Relaxed structures from a DFT study of Al(N(CH3)2)2(EtCp) adsorbed on Al/Co-terminated CoAl(110)

They can include metastable forms and reference structures, such as a clean host or a free molecule. Learned potentials proposed many of the starting structures, and made any amorphous part.

A slab (Al57C11Co56H21N2), relaxed in rev-vdW-DF2 with the first 56 atoms held:
147
Lattice="13.9062 0 0 -4.6354 11.472 0 0 0 25" pbc="T T F"
Al 0 0 6
Al 6.953 0 6
Co 4.635 0.819 6
Co 11.589 0.819 6
Al 2.318 1.639 6
Al 9.271 1.639 6
Co 0 2.458 6
Co 6.953 2.458 6
Al 4.635 3.278 6
Al 11.589 3.278 6
Co 2.318 4.097 6
Co 9.271 4.097 6
Al 0 4.917 6
Al 6.953 4.917 6
Co -2.318 5.736 6
Co 4.635 5.736 6
Al 2.318 6.555 6
Al 9.271 6.555 6
Co 0 7.375 6
Co 6.953 7.375 6
Al -2.318 8.194 6
Al 4.635 8.194 6
Co 2.318 9.014 6
Co 9.271 9.014 6
Al 0 9.833 6
Al 6.953 9.833 6
Co -2.318 10.653 6
Co 4.635 10.653 6
Al 3.477 0 8.007
Al 10.43 0 8.007
Co 1.159 0.819 8.007
Co 8.112 0.819 8.007
Al 5.794 1.639 8.007
Al 12.747 1.639 8.007
Co 3.477 2.458 8.007
Co 10.43 2.458 8.007
Al 1.159 3.278 8.007
Al 8.112 3.278 8.007
Co -1.159 4.097 8.007
Co 5.794 4.097 8.007
Al 3.477 4.917 8.007
Al 10.43 4.917 8.007
Co 1.159 5.736 8.007
Co 8.112 5.736 8.007
Al -1.159 6.555 8.007
Al 5.794 6.555 8.007
Co 3.477 7.375 8.007
Co 10.43 7.375 8.007
Al 1.159 8.194 8.007
Al 8.112 8.194 8.007
Co -1.159 9.014 8.007
Co 5.794 9.014 8.007
Al -3.477 9.833 8.007
Al 3.477 9.833 8.007
Co 1.159 10.653 8.007
Co 8.112 10.653 8.007
Al 6.948 0.002 10.041
Co 4.63 0.811 9.982
Co 11.595 0.818 10.03
Al 2.317 1.643 10.012
Co 6.958 2.435 10.005
Co -0.003 2.459 9.986
Al 4.624 3.274 10
Al 11.588 3.284 10.043
Co 2.315 4.096 9.99
Co 9.284 4.079 10.006
Al 0.006 4.921 10.008
Al 6.942 4.914 9.993
Co -2.305 5.738 9.98
Co 4.62 5.737 9.975
Al 2.312 6.555 10.012
Al 9.278 6.555 9.991
Co 0.004 7.379 9.989
Co 6.937 7.39 9.991
Al -2.305 8.196 10.005
Al 4.64 8.195 10.039
Co 2.32 9.015 9.984
Co 9.268 9.033 9.994
Al 0 9.832 10.003
Co 4.638 10.648 10.027
Co -2.315 10.662 9.978
Al 9.268 11.468 10.04
Al 9.268 1.648 10.053
Al 6.96 9.825 10.085
Co 1.169 0.837 11.937
Co 3.474 2.464 11.939
Co -1.125 4.139 11.943
Co 5.762 4.08 11.913
Co 1.154 5.738 11.94
Co 8.113 5.74 11.897
Co 3.458 7.363 11.934
Co 10.44 7.376 11.915
Co -1.139 9.025 11.934
Co 1.118 10.632 11.94
Al 10.423 0.016 11.985
Al 8.062 3.32 12.029
Al 10.444 4.95 12.045
Al 5.784 6.486 12.04
Al 8.139 8.16 12.001
Al -3.411 9.821 12.044
Al 3.439 9.839 12.045
Al 3.469 0.011 12.132
Co 8.125 0.85 12.103
Al 5.755 1.627 12.067
Al 12.754 1.685 12.05
Co 10.4 2.475 12.13
Al 1.171 3.291 12.137
Al 3.46 4.911 12.139
Al -1.15 6.584 12.133
Al 1.153 8.182 12.137
Co 5.766 8.936 12.18
Co 8.189 10.655 12.185
C 8.226 1.854 13.924
C 9.456 2.722 14.018
C 8.627 0.468 14.058
C 10.582 1.816 14.081
Al 6.64 10.258 14.067
H 7.3 2.212 14.389
H 8.802 4.768 14.397
N 5.785 8.616 14.386
N 8.473 10.52 14.393
C 10.1 0.418 14.475
H 7.486 7.313 14.489
H 9.108 8.47 14.493
H 11.479 2.193 14.573
H 11.417 4.687 14.617
H 3.29 11.269 14.558
H 0.73 0.486 14.748
H 12.997 1.157 14.712
H 3.896 7.693 14.726
H 3.852 9.466 14.709
H 5.933 6.535 14.823
H -3.534 9.657 14.833
C 9.365 3.962 14.908
C 13.585 0.292 15.027
C 6.508 7.47 14.963
C 4.45 8.604 15.015
C 9.296 9.441 14.97
C 10.693 4.506 15.431
H 10.121 0.374 15.593
H 8.734 3.672 15.772
H 10.537 5.464 15.947
H 13.526 0.208 16.131
H 11.162 3.809 16.141
H 6.653 7.614 16.052
H 4.546 8.619 16.119
H 9.107 9.353 16.057

A slab (Al57C11Co56H21N2), relaxed in rev-vdW-DF2 with the first 56 atoms held:
147
Lattice="13.9062 0 0 -4.6354 11.472 0 0 0 25" pbc="T T F"
Al 0 0 6
Al 6.953 0 6
Co 4.635 0.819 6
Co 11.589 0.819 6
Al 2.318 1.639 6
Al 9.271 1.639 6
Co 0 2.458 6
Co 6.953 2.458 6
Al 4.635 3.278 6
Al 11.589 3.278 6
Co 2.318 4.097 6
Co 9.271 4.097 6
Al 0 4.917 6
Al 6.953 4.917 6
Co -2.318 5.736 6
Co 4.635 5.736 6
Al 2.318 6.555 6
Al 9.271 6.555 6
Co 0 7.375 6
Co 6.953 7.375 6
Al -2.318 8.194 6
Al 4.635 8.194 6
Co 2.318 9.014 6
Co 9.271 9.014 6
Al 0 9.833 6
Al 6.953 9.833 6
Co -2.318 10.653 6
Co 4.635 10.653 6
Al 3.477 0 8.007
Al 10.43 0 8.007
Co 1.159 0.819 8.007
Co 8.112 0.819 8.007
Al 5.794 1.639 8.007
Al 12.747 1.639 8.007
Co 3.477 2.458 8.007
Co 10.43 2.458 8.007
Al 1.159 3.278 8.007
Al 8.112 3.278 8.007
Co -1.159 4.097 8.007
Co 5.794 4.097 8.007
Al 3.477 4.917 8.007
Al 10.43 4.917 8.007
Co 1.159 5.736 8.007
Co 8.112 5.736 8.007
Al -1.159 6.555 8.007
Al 5.794 6.555 8.007
Co 3.477 7.375 8.007
Co 10.43 7.375 8.007
Al 1.159 8.194 8.007
Al 8.112 8.194 8.007
Co -1.159 9.014 8.007
Co 5.794 9.014 8.007
Al -3.477 9.833 8.007
Al 3.477 9.833 8.007
Co 1.159 10.653 8.007
Co 8.112 10.653 8.007
Co 4.638 0.829 9.978
Co 11.589 0.813 10.025
Al 2.315 1.635 10.04
Al 9.265 1.64 10.04
Co 0.007 2.456 10.025
Co 6.948 2.45 9.982
Al 4.635 3.282 10.012
Al 11.583 3.285 10.046
Co 2.316 4.098 9.985
Co 9.276 4.075 10.007
Al 0 4.924 10.041
Al 6.942 4.913 10.001
Co -2.302 5.718 10.006
Co 4.632 5.735 9.99
Al 2.323 6.56 10.008
Al 9.261 6.556 9.993
Co 0.011 7.376 9.984
Co 6.938 7.376 9.976
Al -2.31 8.193 9.992
Al 4.63 8.193 10.013
Co 2.321 9.018 9.99
Co 9.255 9.031 9.991
Al 0.012 9.833 10.007
Al 6.959 9.834 10.04
Co -2.32 10.671 9.995
Co 4.637 10.653 9.985
Al 2.318 11.471 10.004
Al -4.629 11.464 10.084
Co 8.071 0.798 11.941
Co 3.487 2.476 11.936
Co 5.792 4.102 11.939
Co 8.081 5.722 11.913
Co 1.191 5.777 11.943
Co 3.471 7.375 11.941
Co 10.431 7.385 11.897
Co -1.153 9.014 11.92
Co 5.776 9.001 11.935
Co 1.18 10.663 11.935
Al 10.39 0.004 12.044
Al 12.738 1.653 11.978
Al 1.165 3.322 12.045
Al 10.384 4.972 12.024
Al 8.104 8.129 12.04
Al -3.451 9.802 12.004
Al -1.095 11.458 12.043
Al 5.787 1.649 12.132
Co 10.445 2.481 12.104
Al 8.076 3.267 12.067
Co -1.186 4.092 12.103
Al 3.488 4.929 12.135
Al 5.778 6.549 12.137
Al -1.146 6.588 12.067
Al 1.165 8.219 12.14
Al 3.47 9.82 12.136
Co 1.232 0.825 12.185
Co 8.085 10.585 12.186
C 10.518 3.497 13.915
C 11.744 4.362 13.915
Al 13.579 0.465 14.075
C 10.952 2.127 14.076
C -1.017 3.495 14.075
N 1.515 0.714 14.381
H 9.595 3.864 14.376
H 11.708 5.355 14.377
N 8.094 10.282 14.38
C 12.415 2.111 14.54
H 9.811 8.998 14.502
H -2.485 10.138 14.505
H 10.256 1.448 14.576
H -0.143 3.924 14.574
H 3.049 2.163 14.664
H 1.403 2.827 14.687
H 6.216 9.322 14.662
H 6.141 11.095 14.688
H 8.265 8.203 14.822
H -1.219 11.328 14.828
C 2.009 1.966 14.984
C 8.828 9.145 14.966
C 6.749 10.235 14.984
C -2.295 11.114 14.969
H 1.996 1.892 16.09
C 12.475 2.029 16.108
H 8.961 9.294 16.055
H 6.823 10.222 16.09
H -2.482 11.04 16.058
H 12.09 1.042 16.423
H -0.372 2.061 16.422
H 12.085 4.118 16.65
H 10.636 3.086 16.662
C 11.712 3.111 16.883
H 11.835 2.95 17.964

A slab (Al57C11Co56H21N2), relaxed in rev-vdW-DF2 with the first 56 atoms held:
147
Lattice="13.9062 0 0 -4.6354 11.472 0 0 0 25" pbc="T T F"
Al 0 0 6
Al 6.953 0 6
Co 4.635 0.819 6
Co 11.589 0.819 6
Al 2.318 1.639 6
Al 9.271 1.639 6
Co 0 2.458 6
Co 6.953 2.458 6
Al 4.635 3.278 6
Al 11.589 3.278 6
Co 2.318 4.097 6
Co 9.271 4.097 6
Al 0 4.917 6
Al 6.953 4.917 6
Co -2.318 5.736 6
Co 4.635 5.736 6
Al 2.318 6.555 6
Al 9.271 6.555 6
Co 0 7.375 6
Co 6.953 7.375 6
Al -2.318 8.194 6
Al 4.635 8.194 6
Co 2.318 9.014 6
Co 9.271 9.014 6
Al 0 9.833 6
Al 6.953 9.833 6
Co -2.318 10.653 6
Co 4.635 10.653 6
Al 3.477 0 8.007
Al 10.43 0 8.007
Co 1.159 0.819 8.007
Co 8.112 0.819 8.007
Al 5.794 1.639 8.007
Al 12.747 1.639 8.007
Co 3.477 2.458 8.007
Co 10.43 2.458 8.007
Al 1.159 3.278 8.007
Al 8.112 3.278 8.007
Co -1.159 4.097 8.007
Co 5.794 4.097 8.007
Al 3.477 4.917 8.007
Al 10.43 4.917 8.007
Co 1.159 5.736 8.007
Co 8.112 5.736 8.007
Al -1.159 6.555 8.007
Al 5.794 6.555 8.007
Co 3.477 7.375 8.007
Co 10.43 7.375 8.007
Al 1.159 8.194 8.007
Al 8.112 8.194 8.007
Co -1.159 9.014 8.007
Co 5.794 9.014 8.007
Al -3.477 9.833 8.007
Al 3.477 9.833 8.007
Co 1.159 10.653 8.007
Co 8.112 10.653 8.007
Al 6.945 0.004 10.004
Al 13.904 -0.001 10.044
Co 4.632 0.821 9.994
Co 11.6 0.799 10.002
Al 2.322 1.641 10.009
Al 9.259 1.644 9.996
Co 0.01 2.456 9.982
Co 6.944 2.464 9.989
Al 4.636 3.281 10.021
Al 11.59 3.273 9.993
Co 2.322 4.099 9.993
Co 9.262 4.097 9.968
Al 0.011 4.916 10.008
Al 6.948 4.915 9.997
Co -2.318 5.748 9.996
Co 4.634 5.74 9.992
Al 2.317 6.555 10.005
Al 9.286 6.557 10.05
Co 0.004 7.384 9.983
Co 6.95 7.392 10.021
Al -2.321 8.188 10.047
Al 4.632 8.192 10.031
Co 2.312 9.01 9.981
Co 9.27 9.008 10.045
Al 0 9.838 10.015
Co 4.639 10.633 9.999
Co -2.319 10.652 9.99
Al 6.952 9.835 10.056
Co 8.091 0.828 11.914
Co 1.188 0.852 11.945
Co 3.469 2.459 11.938
Co 10.426 2.452 11.906
Co -1.163 4.094 11.912
Co 5.816 4.113 11.941
Co 1.182 5.744 11.937
Co 8.105 5.708 11.947
Co 3.447 7.356 11.931
Co -1.143 9.03 11.944
Co 1.159 10.669 11.94
Al 10.383 0.032 12.033
Al 10.408 4.867 12.017
Al 3.49 0.011 12.138
Al 5.789 1.657 12.137
Al 12.757 1.663 12.051
Al 1.16 3.303 12.129
Al 8.114 3.269 12.141
Al 3.491 4.908 12.135
Al -1.102 6.542 12.053
Al 5.804 6.551 12.101
Al 1.16 8.207 12.131
Al 8.113 8.18 12.085
Co 5.774 9.026 12.066
Al 3.439 9.839 12.06
Al -3.468 9.859 12.052
Co 8.066 10.654 12.115
Co 10.5 7.339 12.166
C 5.85 9.956 13.914
C 6.266 8.57 14.005
C 8.211 9.93 14.034
C 7.077 10.83 14.006
Al 8.767 6.642 14.101
N 10.629 7.103 14.279
C 7.749 8.508 14.336
H 11.054 1.393 14.437
H 11.222 5.037 14.399
H 4.928 10.3 14.396
H 5.595 7.853 14.486
H 9.102 10.288 14.549
H -0.235 1.326 14.617
H -3.373 9.202 14.66
H -1.398 6.197 14.774
C 11.629 0.58 14.923
C 11.421 6.01 14.877
H -1.77 8.484 14.871
H 7.867 3.471 15.024
C -2.852 8.31 15.013
H 9.566 3.979 15.161
H 6.051 5.167 15.34
C 12.96 1.12 15.437
H 7.882 8.341 15.432
N 8.157 5.543 15.463
C 8.561 4.154 15.569
H 11.012 0.27 15.789
H 12.806 2.063 15.981
C 6.805 5.684 15.978
H 11.187 5.922 15.955
H 13.446 0.41 16.123
H 6.513 6.74 16.068
H -3.046 8.191 16.098
H 8.559 3.827 16.628
H 6.732 5.236 16.987

A slab (Al57C11Co56H21N2), relaxed in rev-vdW-DF2 with the first 56 atoms held:
147
Lattice="13.9062 0 0 -4.6354 11.472 0 0 0 25" pbc="T T F"
Al 0 0 6
Al 6.953 0 6
Co 4.635 0.819 6
Co 11.589 0.819 6
Al 2.318 1.639 6
Al 9.271 1.639 6
Co 0 2.458 6
Co 6.953 2.458 6
Al 4.635 3.278 6
Al 11.589 3.278 6
Co 2.318 4.097 6
Co 9.271 4.097 6
Al 0 4.917 6
Al 6.953 4.917 6
Co -2.318 5.736 6
Co 4.635 5.736 6
Al 2.318 6.555 6
Al 9.271 6.555 6
Co 0 7.375 6
Co 6.953 7.375 6
Al -2.318 8.194 6
Al 4.635 8.194 6
Co 2.318 9.014 6
Co 9.271 9.014 6
Al 0 9.833 6
Al 6.953 9.833 6
Co -2.318 10.653 6
Co 4.635 10.653 6
Al 3.477 0 8.007
Al 10.43 0 8.007
Co 1.159 0.819 8.007
Co 8.112 0.819 8.007
Al 5.794 1.639 8.007
Al 12.747 1.639 8.007
Co 3.477 2.458 8.007
Co 10.43 2.458 8.007
Al 1.159 3.278 8.007
Al 8.112 3.278 8.007
Co -1.159 4.097 8.007
Co 5.794 4.097 8.007
Al 3.477 4.917 8.007
Al 10.43 4.917 8.007
Co 1.159 5.736 8.007
Co 8.112 5.736 8.007
Al -1.159 6.555 8.007
Al 5.794 6.555 8.007
Co 3.477 7.375 8.007
Co 10.43 7.375 8.007
Al 1.159 8.194 8.007
Al 8.112 8.194 8.007
Co -1.159 9.014 8.007
Co 5.794 9.014 8.007
Al -3.477 9.833 8.007
Al 3.477 9.833 8.007
Co 1.159 10.653 8.007
Co 8.112 10.653 8.007
Al 6.954 0.004 10.035
Co 4.638 0.816 9.991
Co 11.594 0.811 10.019
Al 2.32 1.643 10.012
Al 9.268 1.651 10.017
Co 6.95 2.44 9.989
Co -0.007 2.458 9.992
Al 4.625 3.273 10.005
Co 2.314 4.097 9.988
Co 9.281 4.093 9.993
Al -0.001 4.917 10.014
Al 6.937 4.923 9.993
Co -2.311 5.73 9.992
Co 4.621 5.736 9.981
Al 2.312 6.555 10.01
Al 9.278 6.557 9.992
Co 0.004 7.379 9.989
Co 6.935 7.396 9.995
Al -2.305 8.192 10.009
Al 4.641 8.196 10.047
Co 2.321 9.015 9.984
Co 9.268 9.032 9.997
Al 0.004 9.835 10.007
Co 4.647 10.641 10.017
Co -2.314 10.661 9.979
Al 9.268 11.468 10.043
Al 11.578 3.277 10.053
Al 6.962 9.824 10.083
Co 1.176 0.834 11.936
Co 3.481 2.46 11.942
Co 5.754 4.088 11.926
Co 1.155 5.742 11.938
Co 8.116 5.762 11.898
Co 3.453 7.358 11.938
Co 10.432 7.365 11.923
Co -1.135 9.026 11.937
Co 1.141 10.644 11.944
Al 10.44 0 11.981
Co 8.16 0.878 12.042
Al 8.034 3.37 11.985
Co -1.144 4.119 11.962
Al 5.783 6.502 12.048
Al 8.134 8.17 12.01
Al -3.412 9.815 12.038
Al 3.439 9.841 12.04
Al 3.481 0.01 12.128
Al 5.788 1.639 12.117
Al 12.738 1.677 12.056
Co 10.347 2.42 12.121
Al 1.176 3.289 12.114
Al 3.456 4.91 12.142
Al 10.42 4.924 12.095
Al -1.156 6.579 12.125
Al 1.153 8.188 12.134
Co 5.764 8.974 12.219
Co 8.181 10.661 12.198
H 8.245 1.107 13.719
C 9.414 1.319 13.707
C 9.73 2.701 14.078
Al 6.675 10.316 14.125
H 8.931 3.458 14.169
N 5.763 8.682 14.392
N 8.532 10.525 14.374
H 0.83 0.483 14.543
H -0.989 4.145 14.466
H 7.421 7.331 14.539
H 9.087 8.457 14.533
C 10.139 0.421 14.739
H 13.09 1.169 14.65
H 3.836 7.828 14.69
H 3.846 9.602 14.659
H 5.839 6.594 14.828
H -3.492 9.597 14.781
C 13.712 0.308 14.925
C 6.436 7.512 14.986
C 4.414 8.721 14.989
C 9.335 9.436 14.963
C 10.665 2.683 15.207
H 4.741 11.326 15.307
H 10.671 4.801 15.456
C 10.844 1.395 15.607
C -1.185 4.12 15.555
C 11.227 3.926 15.835
H 13.761 0.254 16.031
H -0.587 3.299 15.98
H -0.817 5.068 15.975
H 6.554 7.65 16.078
H 4.481 8.741 16.096
H 9.181 9.401 16.059
H 11.44 1.097 16.473
H 11.062 3.898 16.926
